Relaxed structures from a DFT study of Cl on O's site in free-standing monolayer SnO

They can include metastable forms and reference structures, such as a clean host or a free molecule. Learned potentials proposed many of the starting structures, and made any amorphous part.

A slab (ClO49Sn50, charge -1), relaxed in r2SCAN+rVV10:
100
Lattice="18.7767 0 0 0 18.7767 0 0 0 18" pbc="T T F"
Sn 1.854 2.035 7.188
Sn 16.96 12.972 7.422
Sn 5.775 1.902 7.452
Sn 1.904 5.571 7.495
Sn 2.148 9.329 7.454
Sn 16.879 9.349 7.455
Sn 2.042 13.086 7.452
Sn 13.041 13.059 7.537
Sn 16.886 16.776 7.533
Sn 1.698 17.108 7.528
Sn 9.581 1.759 7.631
Sn 5.689 5.394 7.571
Sn 9.507 5.6 7.58
Sn 5.718 9.325 7.557
Sn 9.219 9.425 7.616
Sn 12.986 9.469 7.581
Sn 9.203 13.297 7.634
Sn 5.571 13.382 7.605
Sn 13.268 16.77 7.605
Sn 9.394 16.909 7.601
Sn 13.279 1.868 7.68
Sn 13.084 5.703 7.679
Sn 16.856 5.699 7.705
Sn 5.346 17.166 7.679
Sn 16.989 1.883 7.942
O 3.741 2.38 7.944
O 16.482 18.69 8.334
O 1.679 0.348 8.381
O 0.135 9.348 8.421
O 5.685 11.346 8.544
O 15.046 12.957 8.506
O 1.844 14.969 8.527
O 1.454 3.613 8.624
O 14.956 9.457 8.594
O 0.153 12.936 8.555
O 7.41 16.968 8.593
O 5.664 0.205 8.715
O 9.618 3.703 8.682
O 3.691 5.398 8.708
O 7.643 5.484 8.676
O 0.086 5.898 8.654
O 5.669 7.256 8.667
O 2.085 7.528 8.651
O 9.339 7.515 8.732
O 11.064 9.51 8.749
O 2.085 11.139 8.653
O 16.982 11.152 8.677
O 9.126 11.372 8.728
O 11.103 13.146 8.703
O 16.995 14.731 8.682
O 11.435 16.815 8.731
O 13.346 18.685 8.735
O 7.765 1.859 8.778
O 13.108 3.803 8.786
O 16.866 7.618 8.802
O 13.03 7.682 8.809
O 3.993 9.314 8.796
O 13.017 11.287 8.846
O 3.774 13.179 8.796
O 13.169 14.811 8.769
O 18.693 16.854 8.784
O 11.423 1.748 8.871
O 15.115 2.112 8.876
O 5.785 3.627 8.89
O 11.279 5.72 8.919
O 14.92 5.759 8.859
O 7.402 9.321 8.908
O 7.339 13.405 8.865
O 9.351 15.147 8.873
O 5.386 15.301 8.855
O 15.103 16.599 8.85
O 9.506 18.643 8.861
O 3.357 17.117 8.952
O 17.001 4.085 9.138
Sn 3.728 3.47 9.73
Sn 0.141 11.133 9.742
Sn 0.138 7.691 9.798
Sn 15.039 11.236 9.827
Sn 0.069 14.768 9.754
Sn 7.454 0.025 9.893
Sn 7.691 3.674 9.931
Sn 3.853 7.352 9.871
Sn 7.494 7.353 9.908
Sn 14.957 7.675 9.929
Sn 3.88 11.25 9.867
Sn 11.086 11.342 9.927
Sn 7.353 11.361 9.927
Sn 15.105 14.733 9.88
Sn 11.281 14.993 9.933
Sn 3.531 15.146 9.942
Sn 15.152 18.564 9.945
Sn 11.326 3.722 9.99
Sn 11.163 7.616 9.974
Sn 7.358 15.274 9.96
Sn 11.415 18.645 9.963
Sn 14.999 3.887 10.081
Sn 0.106 4.25 10.13
Sn 2.712 0.021 10.191
Cl 18.137 1.552 10.408
Sn 18.678 17.667 10.812

A slab (ClO49Sn50, charge -2, net moment 1 μB), relaxed in r2SCAN+rVV10:
100
Lattice="18.7767 0 0 0 18.7767 0 0 0 18" pbc="T T F"
Sn 16.644 16.997 6.956
Sn 16.835 2.113 7.232
Sn 1.942 13.073 7.492
Sn 1.688 16.72 7.536
Sn 9.305 1.804 7.618
Sn 13.3 2.007 7.556
Sn 5.456 5.525 7.639
Sn 9.23 5.474 7.61
Sn 5.798 9.49 7.64
Sn 13.221 16.992 7.573
O 16.304 0.148 7.678
Sn 5.322 1.637 7.717
Sn 13.136 5.648 7.701
Sn 9.344 9.336 7.709
Sn 16.81 9.337 7.692
Sn 1.969 9.523 7.672
Sn 16.814 13.172 7.718
Sn 5.821 13.305 7.724
Sn 9.468 17.051 7.738
Sn 1.868 5.69 7.793
Sn 13.091 9.208 7.81
Sn 9.574 13.229 7.769
Sn 13.097 13.174 7.798
Sn 5.658 16.824 7.766
Sn 1.531 1.704 7.955
Sn 17.12 5.52 8.141
O 18.774 12.589 8.132
O 18.358 16.823 8.064
O 2.191 3.679 8.329
O 11.332 1.875 8.611
O 5.704 7.493 8.635
O 15.244 16.679 8.568
O 13.412 0.142 8.727
O 7.315 1.794 8.698
O 15.277 2.317 8.717
O 11.11 5.553 8.74
O 9.181 7.338 8.742
O 18.736 9.513 8.671
O 16.575 11.269 8.728
O 3.862 13.212 8.745
O 1.674 14.872 8.721
O 12.999 15.169 8.662
O 3.723 16.704 8.741
O 5.334 3.553 8.806
O 9.278 3.604 8.825
O 13.081 3.805 8.802
O 7.312 5.393 8.775
O 4.028 9.532 8.804
O 9.454 11.259 8.821
O 5.854 11.446 8.809
O 11.373 17.185 8.819
O 15.017 5.624 8.853
O 3.707 5.764 8.931
O 11.119 9.198 8.928
O 14.995 9.155 8.925
O 13.08 11.048 8.926
O 2.05 11.293 8.917
O 7.752 13.292 8.922
O 9.606 15.179 8.864
O 7.612 16.935 8.922
O 9.376 0.134 8.977
O 3.454 1.491 8.983
O 17.064 7.455 9.027
O 1.988 7.884 9.008
O 7.541 9.406 8.983
O 5.545 18.625 8.962
O 13.038 7.368 9.072
O 11.333 13.127 9.1
O 5.759 15.037 9.08
O 1.579 18.184 9.125
O 14.693 13.199 9.158
O 0.456 5.733 9.401
O 17.079 14.407 9.41
Sn 15.409 0.112 9.615
Sn 3.529 3.623 9.941
Sn 7.309 3.579 9.933
Sn 11.207 3.681 9.905
O 17.012 4.364 9.905
Sn 7.409 7.385 9.949
Sn 0.004 11.402 9.866
Sn 11.456 0.187 9.951
Sn 11.077 7.325 10.031
Sn 3.888 7.662 9.995
Sn 7.629 11.347 10.047
Sn 3.92 11.377 9.983
Sn 3.675 14.958 9.978
Sn 11.411 15.215 10.038
Sn 18.477 17.599 10.021
Sn 7.453 0.033 10.051
Sn 15.037 7.408 10.132
Sn 0.146 7.867 10.136
Sn 11.251 11.163 10.096
Sn 14.942 11.23 10.081
Sn 7.691 15.112 10.115
Sn 15.181 15.091 10.059
Sn 3.514 18.436 10.107
Sn 14.942 3.822 10.178
Sn 0.217 14.659 10.368
Cl 0.578 2.058 10.531
Sn 18.683 4.528 11.044

A slab (ClO49Sn50, net moment 1 μB), relaxed in r2SCAN+rVV10:
100
Lattice="18.7767 0 0 0 18.7767 0 0 0 18" pbc="T T F"
Cl 0 1.91 7.099
Sn 2.52 1.883 7.955
Sn 16.257 1.882 7.953
Sn 1.892 5.433 8.078
Sn 16.881 5.431 8.078
Sn 1.784 9.301 8.146
Sn 16.985 9.3 8.147
Sn 1.781 13.219 8.145
Sn 16.989 13.221 8.146
Sn 1.884 17.102 8.079
Sn 16.891 17.104 8.079
Sn 5.471 9.371 8.2
Sn 13.303 9.37 8.2
Sn 5.463 13.162 8.201
Sn 13.311 13.166 8.202
Sn 5.736 5.616 8.349
Sn 13.037 5.612 8.349
Sn 9.388 9.466 8.251
Sn 9.388 13.076 8.253
Sn 5.722 16.916 8.349
Sn 9.386 5.753 8.449
Sn 9.385 16.771 8.449
Sn 13.049 16.919 8.351
Sn 5.952 1.874 8.561
Sn 12.819 1.872 8.562
Sn 9.385 1.87 8.65
O 18.775 5.36 9.206
O 1.811 7.321 9.222
O 16.959 7.319 9.221
O 1.769 11.259 9.225
O 17 11.26 9.224
O 1.804 15.204 9.211
O 16.968 15.207 9.212
O 0 17.173 9.219
O 1.937 0.277 9.252
O 16.84 0.278 9.252
O 1.947 3.491 9.256
O 16.828 3.489 9.257
O 3.743 5.511 9.327
O 15.029 5.506 9.326
O 7.377 9.479 9.291
O 11.4 9.478 9.293
O 5.4 11.267 9.348
O 13.375 11.268 9.345
O 7.37 13.063 9.289
O 11.406 13.065 9.291
O 3.726 17.026 9.33
O 15.048 17.03 9.329
O 5.544 7.522 9.443
O 13.229 7.518 9.441
O 3.575 9.316 9.397
O 15.196 9.315 9.4
O 18.772 9.27 9.423
O 3.567 13.209 9.401
O 15.205 13.213 9.404
O 18.773 13.248 9.425
O 5.527 15.013 9.444
O 13.245 15.018 9.446
O 9.389 11.274 9.518
O 4.081 1.878 9.616
O 14.694 1.876 9.611
O 5.805 3.845 9.647
O 12.967 3.842 9.649
O 9.385 3.873 9.647
O 7.571 5.809 9.641
O 11.202 5.806 9.641
O 9.388 7.755 9.564
O 9.386 14.778 9.578
O 7.562 16.717 9.631
O 11.208 16.72 9.631
O 9.384 18.644 9.65
O 5.796 18.679 9.654
O 12.976 18.68 9.658
O 7.628 1.87 9.964
O 11.141 1.869 9.964
Sn 0 0.263 10.392
Sn -0.001 3.504 10.389
Sn 18.774 7.273 10.443
Sn -0.002 15.25 10.441
Sn 3.618 7.422 10.512
Sn 15.153 7.419 10.512
Sn 3.565 11.262 10.513
Sn 7.364 11.27 10.526
Sn 11.412 11.271 10.527
Sn 15.206 11.263 10.513
Sn 18.773 11.259 10.495
Sn 3.605 15.107 10.511
Sn 15.168 15.112 10.512
Sn 3.759 3.768 10.635
Sn 15.015 3.764 10.634
Sn 3.749 18.768 10.636
Sn 15.025 18.77 10.636
Sn 7.443 7.716 10.652
Sn 11.332 7.714 10.652
Sn 7.433 14.818 10.653
Sn 11.339 14.821 10.654
Sn 7.572 3.924 10.9
Sn 11.199 3.923 10.9
Sn 7.568 18.597 10.9
Sn 11.201 18.598 10.901

A slab (ClO49Sn50, net moment 1 μB), relaxed in HSE06:
100
Lattice="18.8887 0 0 0 18.8887 0 0 0 18" pbc="T T F"
Cl 0.003 1.794 7.097
Sn 2.524 1.874 8
Sn 16.37 1.873 8
Sn 1.895 5.452 8.13
Sn 16.998 5.452 8.129
Sn 1.916 17.202 8.131
Sn 16.979 17.202 8.13
Sn 1.791 9.365 8.201
Sn 17.102 9.365 8.201
Sn 1.798 13.321 8.205
Sn 17.097 13.321 8.204
Sn 5.485 9.426 8.264
Sn 13.409 9.427 8.264
Sn 9.447 9.519 8.317
Sn 9.447 13.116 8.31
Sn 5.503 13.228 8.262
Sn 13.391 13.228 8.261
Sn 5.759 5.665 8.393
Sn 13.135 5.664 8.392
Sn 5.787 16.997 8.391
Sn 13.107 16.997 8.39
Sn 9.447 5.818 8.488
Sn 9.446 16.859 8.488
Sn 5.995 1.897 8.582
Sn 12.899 1.896 8.581
Sn 9.447 1.903 8.664
O 1.809 7.357 9.25
O 17.084 7.358 9.249
O 0.003 17.288 9.238
O 1.988 0.255 9.306
O 16.907 0.255 9.305
O 1.956 3.486 9.292
O 16.937 3.485 9.291
O 0.002 5.37 9.265
O 7.402 9.528 9.336
O 11.493 9.529 9.336
O 1.777 11.345 9.263
O 17.116 11.346 9.263
O 7.417 13.106 9.34
O 11.477 13.107 9.339
O 1.827 15.318 9.275
O 17.068 15.318 9.275
O 3.751 5.532 9.361
O 15.142 5.532 9.361
O 5.411 11.327 9.404
O 13.483 11.328 9.402
O 3.591 13.303 9.448
O 15.303 13.304 9.446
O 3.795 17.116 9.362
O 15.099 17.116 9.36
O 5.551 7.564 9.495
O 13.343 7.564 9.493
O 0.002 9.336 9.471
O 3.572 9.37 9.456
O 15.322 9.371 9.456
O 0.003 13.355 9.471
O 5.59 15.087 9.49
O 13.303 15.088 9.489
O 4.131 1.887 9.64
O 14.763 1.886 9.639
O 9.448 7.821 9.63
O 9.447 11.312 9.584
O 9.446 14.836 9.597
O 9.446 18.771 9.65
O 5.847 3.885 9.672
O 9.447 3.924 9.656
O 13.047 3.884 9.671
O 7.618 5.868 9.662
O 11.277 5.868 9.662
O 7.635 16.806 9.682
O 11.258 16.806 9.681
O 5.869 18.795 9.654
O 13.025 18.794 9.653
O 7.685 1.904 9.964
O 11.209 1.903 9.963
Sn 0.003 0.246 10.413
Sn 0.002 3.505 10.421
Sn 0.002 7.319 10.472
Sn 3.621 7.459 10.544
Sn 15.273 7.459 10.544
Sn 0.002 11.344 10.527
Sn 3.653 15.204 10.547
Sn 15.241 15.205 10.546
Sn 0.003 15.361 10.48
Sn 3.573 11.337 10.552
Sn 7.403 11.32 10.571
Sn 11.491 11.32 10.57
Sn 15.32 11.338 10.551
Sn 3.795 3.78 10.654
Sn 15.099 3.779 10.653
Sn 7.481 7.76 10.688
Sn 11.414 7.761 10.688
Sn 7.499 14.893 10.684
Sn 11.395 14.893 10.683
Sn 3.817 18.875 10.653
Sn 15.077 18.874 10.651
Sn 7.627 3.959 10.903
Sn 11.267 3.958 10.903
Sn 7.634 18.726 10.901
Sn 11.259 18.726 10.901

A slab (ClO49Sn50, charge +1), relaxed in HSE06:
100
Lattice="18.8887 0 0 0 18.8887 0 0 0 18" pbc="T T F"
Sn 2.165 13.104 7.344
Sn 9.63 1.856 7.449
Sn 5.744 5.579 7.448
Sn 9.667 5.656 7.399
Sn 13.296 5.795 7.432
Sn 1.951 9.28 7.449
Sn 13.127 9.716 7.445
Sn 17.081 13.26 7.425
Sn 13.29 1.683 7.524
Sn 5.734 1.973 7.485
Sn 5.683 9.198 7.488
Sn 9.385 9.486 7.481
Sn 16.998 9.581 7.454
Sn 5.621 13.193 7.513
Sn 13.116 13.309 7.533
Sn 1.969 17.014 7.472
Sn 9.321 16.976 7.52
Sn 16.925 5.756 7.602
Sn 9.181 13.276 7.554
Sn 13.167 16.829 7.561
Sn 5.58 17.248 7.563
Sn 1.673 5.562 7.665
Sn 17.132 16.948 7.662
Sn 16.971 1.822 7.832
Sn 1.729 2.059 7.778
O 16.423 3.783 8.208
O 0.282 13.17 8.417
O 2.191 15.076 8.351
O 7.707 1.976 8.535
O 13.33 3.712 8.489
O 3.668 5.513 8.542
O 7.743 5.583 8.468
O 13.181 7.81 8.491
O 15.049 9.718 8.538
O 5.625 11.126 8.506
O 2.117 11.209 8.509
O 15.166 13.289 8.533
O 3.692 2.071 8.571
O 9.698 3.772 8.585
O 9.581 7.533 8.561
O 0.093 9.517 8.566
O 11.237 9.647 8.647
O 11.101 13.294 8.598
O 5.511 15.315 8.57
O 11.197 16.834 8.648
O 9.488 18.884 8.631
O 15.122 1.505 8.729
O 11.474 1.786 8.724
O 5.757 3.797 8.726
O 11.538 5.709 8.666
O 1.725 7.394 8.74
O 3.797 9.138 8.662
O 7.533 9.256 8.686
O 9.197 11.382 8.675
O 17.116 11.447 8.651
O 15.173 16.831 8.654
O 7.434 17.171 8.72
O 13.167 18.625 8.73
O 5.651 0.266 8.796
O 15.041 5.915 8.768
O 5.703 7.28 8.759
O 16.934 7.857 8.766
O 13.126 11.547 8.785
O 3.907 13.145 8.822
O 17.22 15.029 8.757
O 9.155 15.127 8.751
O 0.309 16.851 8.786
O 3.63 17.367 8.755
O 7.267 13.246 8.85
O 13.163 15.035 8.876
O 1.556 0.46 9.064
O 1.638 3.802 9.104
O 18.515 5.667 9.112
O 17.185 18.583 9.083
Sn 7.786 3.796 9.743
Sn 0.171 11.367 9.698
Sn 0.259 14.901 9.748
Sn 7.61 0.147 9.841
Sn 11.519 3.763 9.776
Sn 15.033 3.899 9.759
Sn 3.764 7.352 9.837
Sn 7.683 7.392 9.785
Sn 11.395 7.657 9.758
Sn 15.003 7.849 9.8
Sn 3.846 11.156 9.796
Sn 7.397 11.238 9.847
Sn 11.176 11.452 9.845
Sn 15.127 11.482 9.792
Sn 3.78 15.113 9.802
Sn 3.71 0.247 9.937
Sn 3.904 3.82 9.875
Sn 18.763 7.776 9.918
Sn 15.159 15.018 9.868
Sn 11.15 15.072 9.889
Sn 7.333 15.219 9.888
Sn 11.316 18.77 9.857
Sn 15.086 18.635 9.964
Sn 0.065 18.421 10.261
Cl 17.903 2.302 10.509
Sn 0.394 4.472 10.656

A slab (ClO49Sn50, charge +1), relaxed in HSE06:
100
Lattice="18.8887 0 0 0 18.8887 0 0 0 18" pbc="T T F"
Sn 2.178 13.103 7.341
Sn 9.688 5.665 7.409
Sn 1.961 9.281 7.45
Sn 17.098 13.271 7.419
Sn 13.308 1.69 7.533
Sn 9.643 1.865 7.451
Sn 5.752 1.985 7.484
Sn 5.765 5.592 7.451
Sn 13.311 5.8 7.45
Sn 5.701 9.203 7.491
Sn 9.406 9.494 7.488
Sn 17.006 9.582 7.457
Sn 13.141 9.723 7.451
Sn 5.633 13.194 7.51
Sn 13.132 13.323 7.529
Sn 1.985 17.015 7.467
Sn 9.33 16.981 7.514
Sn 16.934 5.759 7.625
Sn 9.195 13.282 7.551
Sn 13.181 16.842 7.559
Sn 5.591 17.253 7.556
Sn 1.69 5.572 7.662
Sn 17.156 16.967 7.67
Sn 1.752 2.066 7.759
Sn 17.007 1.833 7.878
O 16.434 3.79 8.243
O 2.207 15.078 8.344
O 0.295 13.175 8.413
O 7.721 1.987 8.541
O 13.346 3.71 8.51
O 3.681 5.524 8.539
O 7.763 5.596 8.473
O 13.195 7.817 8.499
O 15.059 9.727 8.545
O 5.64 11.128 8.509
O 2.127 11.209 8.51
O 15.184 13.305 8.527
O 9.495 -0.001 8.624
O 3.714 2.083 8.567
O 9.712 3.781 8.592
O 9.604 7.542 8.571
O 0.099 9.52 8.563
O 17.126 11.455 8.642
O 11.118 13.307 8.593
O 5.522 15.317 8.563
O 11.207 16.841 8.638
O 15.146 1.493 8.727
O 11.481 1.79 8.729
O 5.775 3.811 8.729
O 11.557 5.712 8.684
O 1.735 7.402 8.744
O 3.81 9.141 8.66
O 7.554 9.263 8.69
O 11.257 9.659 8.659
O 9.216 11.393 8.68
O 9.166 15.132 8.747
O 15.193 16.846 8.653
O 7.443 17.174 8.716
O 3.644 17.375 8.747
O 13.176 18.631 8.738
O 5.666 0.272 8.786
O 15.048 5.92 8.797
O 5.721 7.289 8.767
O 16.94 7.863 8.778
O 13.143 11.563 8.783
O 3.919 13.145 8.821
O 7.28 13.25 8.846
O 17.241 15.043 8.752
O 0.335 16.86 8.792
O 13.18 15.049 8.872
O 1.573 0.479 9.059
O 1.646 3.807 9.088
O 18.523 5.678 9.132
O 17.212 18.588 9.109
Sn 7.801 3.805 9.749
Sn 0.179 11.371 9.694
Sn 0.276 14.906 9.745
Sn 7.621 0.15 9.837
Sn 11.529 3.762 9.788
Sn 15.04 3.914 9.786
Sn 3.777 7.36 9.839
Sn 7.701 7.402 9.792
Sn 11.413 7.667 9.77
Sn 15.014 7.864 9.815
Sn 3.858 11.157 9.796
Sn 7.413 11.247 9.848
Sn 11.196 11.469 9.847
Sn 15.144 11.498 9.789
Sn 3.795 15.114 9.798
Sn 3.725 0.256 9.928
Sn 3.918 3.828 9.871
Sn 18.776 7.784 9.926
Sn 15.176 15.03 9.864
Sn 11.163 15.083 9.883
Sn 7.344 15.225 9.883
Sn 11.322 18.773 9.856
Sn 15.099 18.636 9.972
Sn 0.099 18.429 10.27
Cl 17.918 2.316 10.552
Sn 0.425 4.477 10.659

A slab (ClO49Sn50, net moment 1 μB), relaxed in HSE06:
100
Lattice="18.8887 0 0 0 18.8887 0 0 0 18" pbc="T T F"
Sn 1.881 2.122 7.256
Sn 5.694 1.959 7.449
Sn 2.102 9.424 7.388
Sn 16.884 9.434 7.427
Sn 2.001 13.12 7.36
Sn 17.007 13.055 7.375
Sn 5.659 13.379 7.435
Sn 17.026 16.874 7.444
Sn 1.683 17.173 7.417
Sn 5.457 17.165 7.433
Sn 5.747 5.505 7.509
Sn 9.533 5.575 7.512
Sn 1.856 5.709 7.469
Sn 5.788 9.395 7.456
Sn 9.331 9.465 7.503
Sn 13.018 9.52 7.506
Sn 13.083 13.226 7.469
Sn 9.288 13.399 7.499
Sn 13.329 16.905 7.509
Sn 9.439 17.119 7.507
Sn 9.547 1.739 7.552
Sn 13.361 1.878 7.561
Sn 13.128 5.677 7.586
Sn 16.93 5.776 7.648
Sn 17.091 1.904 7.821
O 1.893 0.285 8.227
O 16.597 18.817 8.178
O 3.698 2.239 8.302
O 0.062 9.444 8.347
O 5.769 11.403 8.445
O 0.107 12.975 8.484
O 15.08 13.113 8.459
O 1.819 14.994 8.451
O 7.398 17.184 8.478
O 5.419 0.135 8.617
O 7.582 1.81 8.641
O 9.569 3.607 8.641
O 3.696 5.526 8.609
O 7.695 5.513 8.643
O 0.052 5.998 8.649
O 5.735 7.334 8.617
O 9.422 7.529 8.599
O 2.058 7.654 8.62
O 14.93 9.52 8.585
O 2.077 11.205 8.614
O 16.977 11.235 8.648
O 9.236 11.443 8.569
O 3.827 13.234 8.602
O 11.127 13.322 8.645
O 17.115 14.828 8.612
O 5.496 15.326 8.609
O 11.455 17.02 8.606
O 3.474 17.103 8.649
O 13.46 18.813 8.648
O 11.474 1.722 8.687
O 15.234 2.135 8.741
O 1.496 3.743 8.664
O 13.173 3.773 8.708
O 13.048 7.649 8.675
O 4.038 9.4 8.67
O 11.142 9.549 8.707
O 13.03 11.423 8.706
O 7.444 13.463 8.722
O 13.199 15 8.717
O 9.354 15.336 8.702
O 15.222 16.712 8.706
O 5.747 3.746 8.823
O 11.29 5.643 8.83
O 14.979 5.765 8.756
O 16.893 7.695 8.762
O 7.508 9.381 8.777
O 18.834 16.986 8.77
O 9.483 18.823 8.874
O 17.103 4.131 9.043
Sn 3.451 0.153 9.66
Sn 0.081 11.204 9.681
Sn 3.927 11.336 9.747
Sn 0.064 14.815 9.682
Sn 3.614 15.186 9.732
Sn 7.438 0.008 9.817
Sn 3.729 3.75 9.784
Sn 7.586 7.436 9.819
Sn 3.881 7.505 9.787
Sn 0.073 7.807 9.754
Sn 15.028 11.346 9.762
Sn 7.467 11.428 9.791
Sn 11.135 11.442 9.82
Sn 15.178 14.881 9.794
Sn 11.288 15.172 9.827
Sn 7.403 15.351 9.788
Sn 15.27 18.687 9.79
Sn 7.67 3.677 9.854
Sn 11.367 3.673 9.885
Sn 11.215 7.601 9.868
Sn 14.959 7.691 9.851
Sn 11.483 18.806 9.868
Sn 15.088 3.893 9.972
Sn 0.041 4.336 10.099
Cl 18.312 1.537 10.255
Sn 18.846 17.821 10.744

A slab (ClO49Sn50, net moment 1 μB), relaxed in HSE06:
100
Lattice="18.8887 0 0 0 18.8887 0 0 0 18" pbc="T T F"
Sn 2.163 9.548 7.217
Sn 9.617 1.956 7.326
Sn 17.071 9.498 7.278
Sn 13.07 13.02 7.328
Sn 17.001 13.117 7.325
Sn 2.022 13.391 7.315
Sn 13.302 16.921 7.314
Sn 9.64 17.091 7.303
Sn 5.594 1.841 7.41
Sn 16.989 1.975 7.41
Sn 13.397 2.068 7.371
Sn 5.531 5.393 7.425
Sn 1.863 5.599 7.39
Sn 9.373 5.645 7.372
Sn 13.263 5.833 7.411
Sn 9.202 9.341 7.42
Sn 5.631 9.404 7.386
Sn 13.114 9.39 7.39
Sn 9.358 13.205 7.375
Sn 5.717 13.459 7.391
Sn 5.726 17.15 7.36
Sn 17.125 5.729 7.482
Sn 16.976 16.944 7.476
Sn 1.48 1.72 7.633
Sn 1.685 17.124 7.567
O 16.532 0.013 8.065
O 13.365 0.04 8.348
O 2.088 7.585 8.258
O 0.269 9.571 8.265
O 7.655 1.872 8.396
O 15.14 9.46 8.379
O 2.181 11.451 8.362
O 5.664 11.479 8.367
O 14.995 13.001 8.372
O 0.154 13.141 8.367
O 13.108 14.904 8.396
O 9.537 15.182 8.418
O 3.683 17.171 8.438
O 7.739 17.165 8.397
O 9.685 0.105 8.495
O 3.639 1.75 8.546
O 11.547 2.023 8.526
O 9.526 3.783 8.542
O 7.449 5.471 8.504
O 11.286 5.789 8.475
O 15.246 5.868 8.537
O 5.499 7.298 8.462
O 11.109 9.347 8.477
O 9.19 11.246 8.516
O 15.096 16.706 8.535
O 5.723 0.027 8.645
O 13.3 4.041 8.572
O 3.559 5.335 8.625
O 9.21 7.469 8.61
O 17.2 7.735 8.555
O 13.071 11.164 8.631
O 17.096 11.288 8.551
O 11.171 13.053 8.558
O 7.539 13.394 8.625
O 3.867 13.508 8.572
O 1.79 15.255 8.608
O 5.736 15.409 8.621
O 11.491 17.022 8.553
O 15.128 2.123 8.72
O 5.586 3.579 8.706
O 0.178 5.828 8.698
O 13.206 7.641 8.706
O 7.299 9.337 8.705
O 3.908 9.465 8.67
O 16.974 14.742 8.688
O 17.156 3.955 8.801
O 1.497 3.399 8.892
O 18.539 16.947 9.026
O 1.619 18.857 9.003
Sn 0.193 11.34 9.546
Sn 15.138 0.048 9.613
Sn 7.75 0.072 9.638
Sn 11.555 0.07 9.635
Sn 0.21 7.806 9.601
Sn 15.092 11.254 9.642
Sn 15.013 14.872 9.649
Sn 11.35 15.071 9.641
Sn 7.587 3.653 9.696
Sn 11.41 3.883 9.69
Sn 7.36 7.373 9.729
Sn 3.738 7.489 9.667
Sn 11.204 7.551 9.73
Sn 15.201 7.699 9.703
Sn 11.153 11.215 9.707
Sn 7.414 11.375 9.71
Sn 3.881 11.465 9.657
Sn 3.785 15.326 9.718
Sn 7.679 15.317 9.673
Sn 3.832 0.007 9.786
Sn 3.612 3.538 9.821
Sn 15.157 3.964 9.819
Sn 18.807 14.866 9.79
Sn 18.834 4.167 10.099
Sn 0.438 18.141 10.593
Cl 17.962 1.359 10.783

A slab (ClO49Sn50, net moment 1 μB), relaxed in HSE06:
100
Lattice="18.8887 0 0 0 18.8887 0 0 0 18" pbc="T T F"
Sn 9.628 5.532 7.247
Sn 2.182 13.056 7.196
Sn 17.024 13.155 7.212
Sn 13.395 1.663 7.297
Sn 1.783 1.804 7.306
Sn 9.553 1.791 7.263
Sn 13.337 5.672 7.253
Sn 1.987 9.239 7.288
Sn 9.473 9.432 7.33
Sn 13.043 9.636 7.282
Sn 16.914 9.58 7.29
Sn 5.71 13.182 7.345
Sn 13.071 13.363 7.33
Sn 13.263 16.894 7.346
Sn 9.296 17.089 7.343
Sn 17.1 1.812 7.406
Sn 5.518 2.028 7.354
Sn 5.711 5.587 7.391
Sn 5.804 9.188 7.37
Sn 9.233 13.365 7.383
Sn 17.182 16.886 7.375
Sn 1.977 16.986 7.357
Sn 5.486 17.243 7.393
Sn 16.979 5.752 7.453
Sn 1.678 5.49 7.845
O 16.588 3.751 7.979
O 0.229 13.061 8.185
O 7.586 1.887 8.288
O 13.417 3.628 8.319
O 13.138 7.672 8.281
O 0.062 9.538 8.296
O 15.078 13.25 8.312
O 2.137 14.961 8.31
O 11.523 1.723 8.424
O 9.646 3.625 8.434
O 7.76 5.53 8.404
O 11.53 5.532 8.45
O 9.635 7.427 8.354
O 14.894 9.691 8.381
O 5.762 11.105 8.404
O 2.143 11.179 8.371
O 9.321 11.424 8.43
O 5.56 15.248 8.352
O 11.262 16.951 8.365
O 15.254 1.568 8.507
O 3.803 5.606 8.535
O 3.876 9.156 8.466
O 17.008 11.397 8.523
O 13.005 11.57 8.517
O 11.101 13.444 8.476
O 17.171 14.909 8.476
O 15.301 16.853 8.45
O 7.324 17.265 8.516
O 9.455 0.014 8.565
O 1.64 0.114 8.603
O 5.429 0.309 8.633
O 3.463 2.218 8.58
O 5.745 3.776 8.588
O 15.096 5.859 8.561
O 1.742 7.469 8.648
O 7.706 9.267 8.57
O 11.247 9.557 8.602
O 3.979 13.086 8.599
O 9.158 15.295 8.564
O 0.205 16.717 8.563
O 13.317 18.653 8.561
O 5.823 7.36 8.676
O 16.875 7.96 8.651
O 7.389 13.275 8.682
O 13.209 15.132 8.653
O 3.665 17.18 8.685
O 17.299 18.678 8.685
O 18.416 5.782 9.061
Sn 15.188 3.717 9.529
Sn 0.148 11.323 9.497
Sn 0.207 14.794 9.537
Sn 11.54 3.642 9.561
Sn 7.712 3.693 9.585
Sn 11.408 7.511 9.583
Sn 14.955 7.772 9.619
Sn 3.909 11.138 9.619
Sn 15.013 11.467 9.593
Sn 15.207 15.012 9.63
Sn 3.821 15.064 9.645
Sn 11.392 18.801 9.642
Sn 7.492 0.188 9.658
O 1.774 4.441 9.665
Sn 3.836 7.431 9.742
Sn 7.781 7.365 9.662
Sn 7.54 11.252 9.676
Sn 11.174 11.481 9.669
Sn 11.196 15.223 9.68
Sn 7.337 15.278 9.688
Sn 15.25 18.69 9.714
Sn 3.604 0.221 9.776
Sn 18.731 7.877 9.763
Sn 3.84 3.867 9.943
Sn 0.07 18.4 9.953
Cl 18.201 2.269 10.375
Sn 0.109 4.695 10.804
